Relaxed crystal structures

Ag8CoSn3Te4S8 (Fmm2), relaxed in r2SCAN+rVV10:
{"group": "Fmm2", "cell": {"a": 8.415, "b": 24.519, "c": 11.978}, "sites": [["Ag", "8c", 0, 0.1518, 0], ["Ag", "8c", 0, 0.1566, 0.499], ["Ag", "16e", 0.242, 0.0871, 0.7509], ["Co", "4a", 0, 0, 0.9533], ["Sn", "4a", 0, 0, 0.4693], ["Sn", "8b", 0.25, 0.25, 0.2128], ["Te", "8c", 0, 0.2479, 0.866], ["Te", "8d", 0.2269, 0, 0.0989], ["S", "8c", 0, 0.0758, 0.8654], ["S", "8c", 0, 0.0819, 0.3575], ["S", "16e", 0.2499, 0.1654, 0.1127]]}

Ag8Sn3WTe4S8 (Cm), relaxed in r2SCAN+rVV10:
{"group": "Cm", "cell": {"a": 8.654, "b": 24.039, "c": 7.245, "beta": 125.85}, "sites": [["Ag", "4b", 0, 0.0793, 0], ["Ag", "4b", 0.0166, 0.3419, 0.4209], ["Ag", "4b", 0.3812, 0.0994, 0.8336], ["Ag", "4b", 0.4812, 0.3573, 0.4118], ["Sn", "2a", 0.4745, 0, 0.3727], ["Sn", "4b", 0.4469, 0.2569, 0.8375], ["W", "2a", 0.9096, 0, 0.2649], ["Te", "2a", 0.2829, 0, 0.5849], ["Te", "2a", 0.8744, 0, 0.5984], ["Te", "4b", 0.3457, 0.2552, 0.1411], ["S", "4b", 0.2614, 0.4228, 0.074], ["S", "4b", 0.3242, 0.1784, 0.5838], ["S", "4b", 0.3343, 0.0824, 0.1322], ["S", "4b", 0.368, 0.3473, 0.6658]]}

Ag8Sn3GeTe4S8 (Fmm2), no spin, relaxed in r2SCAN+rVV10:
{"group": "Fmm2", "cell": {"a": 8.51, "b": 24.485, "c": 12.094}, "sites": [["Ag", "8c", 0, 0.1531, 0], ["Ag", "8c", 0, 0.1595, 0.497], ["Ag", "16e", 0.247, 0.0894, 0.7488], ["Sn", "4a", 0, 0, 0.4569], ["Sn", "8b", 0.25, 0.25, 0.2089], ["Ge", "4a", 0, 0, 0.9553], ["Te", "8c", 0, 0.247, 0.8595], ["Te", "8d", 0.2373, 0, 0.0985], ["S", "8c", 0, 0.0766, 0.8596], ["S", "8c", 0, 0.0837, 0.3557], ["S", "16e", 0.2497, 0.166, 0.6082]]}

Ag8MnSn3Te4S8 (Fmm2), relaxed in r2SCAN+rVV10:
{"group": "Fmm2", "cell": {"a": 8.502, "b": 24.316, "c": 12.065}, "sites": [["Ag", "8c", 0, 0.1514, 0], ["Ag", "8c", 0, 0.1579, 0.4912], ["Ag", "16e", 0.2453, 0.089, 0.2411], ["Mn", "4a", 0, 0, 0.0322], ["Sn", "4a", 0, 0, 0.5261], ["Sn", "8b", 0.25, 0.25, 0.2836], ["Te", "8c", 0, 0.2477, 0.1319], ["Te", "8d", 0.2374, 0, 0.8894], ["S", "8c", 0, 0.0749, 0.1354], ["S", "8c", 0, 0.0829, 0.6351], ["S", "16e", 0.2467, 0.1652, 0.8843]]}

Ag8CrSn3Te4S8 (Fmm2), relaxed in r2SCAN+rVV10:
{"group": "Fmm2", "cell": {"a": 8.502, "b": 24.355, "c": 12.033}, "sites": [["Ag", "8c", 0, 0.1504, 0], ["Ag", "8c", 0, 0.159, 0.496], ["Ag", "16e", 0.2474, 0.089, 0.2452], ["Cr", "4a", 0, 0, 0.041], ["Sn", "4a", 0, 0, 0.5317], ["Sn", "8b", 0.25, 0.25, 0.2858], ["Te", "8c", 0, 0.2466, 0.1342], ["Te", "8d", 0.2309, 0, 0.8976], ["S", "8c", 0, 0.0744, 0.1389], ["S", "8c", 0, 0.0832, 0.6382], ["S", "16e", 0.2481, 0.1655, 0.8871]]}

Ag8Sn3VTe4S8 (Fmm2), relaxed in r2SCAN+rVV10:
{"group": "Fmm2", "cell": {"a": 8.482, "b": 24.366, "c": 12.104}, "sites": [["Ag", "8c", 0, 0.1507, 0], ["Ag", "8c", 0, 0.1592, 0.4986], ["Ag", "16e", 0.25, 0.0888, 0.2498], ["Sn", "4a", 0, 0, 0.4666], ["Sn", "8b", 0.25, 0.25, 0.2113], ["V", "4a", 0, 0, 0.9505], ["Te", "8c", 0, 0.2465, 0.8621], ["Te", "8d", 0.2291, 0, 0.0977], ["S", "8c", 0, 0.0761, 0.8577], ["S", "8c", 0, 0.083, 0.3591], ["S", "16e", 0.2498, 0.1658, 0.1098]]}

Ag8NiSn3Te4S8 (Cm), relaxed in r2SCAN+rVV10:
{"group": "Cm", "cell": {"a": 8.417, "b": 24.482, "c": 7.28, "beta": 124.91}, "sites": [["Ag", "4b", 0, 0.0865, 0], ["Ag", "4b", 0.002, 0.1515, 0.5129], ["Ag", "4b", 0.4795, 0.0887, 0.0028], ["Ag", "4b", 0.4964, 0.1561, 0.5061], ["Ni", "2a", 0.0223, 0, 0.5827], ["Sn", "2a", 0.5209, 0, 0.5699], ["Sn", "4b", 0.0364, 0.2497, 0.0823], ["Te", "2a", 0.1179, 0, 0.3088], ["Te", "2a", 0.6558, 0, 0.2999], ["Te", "4b", 0.134, 0.2481, 0.7747], ["S", "4b", 0.1282, 0.0739, 0.7733], ["S", "4b", 0.1338, 0.1645, 0.2797], ["S", "4b", 0.1364, 0.4179, 0.7931], ["S", "4b", 0.1389, 0.3344, 0.2838]]}

Ag8Sn3RuTe4S8 (Fmm2), relaxed in r2SCAN+rVV10:
{"group": "Fmm2", "cell": {"a": 8.544, "b": 24.393, "c": 11.926}, "sites": [["Ag", "8c", 0, 0.1514, 0], ["Ag", "8c", 0, 0.1578, 0.4955], ["Ag", "16e", 0.2475, 0.0893, 0.2433], ["Sn", "4a", 0, 0, 0.527], ["Sn", "8b", 0.25, 0.25, 0.2859], ["Ru", "4a", 0, 0, 0.0407], ["Te", "8c", 0, 0.2473, 0.1338], ["Te", "8d", 0.2227, 0, 0.8976], ["S", "8c", 0, 0.0756, 0.1399], ["S", "8c", 0, 0.0823, 0.6385], ["S", "16e", 0.2482, 0.1653, 0.8874]]}
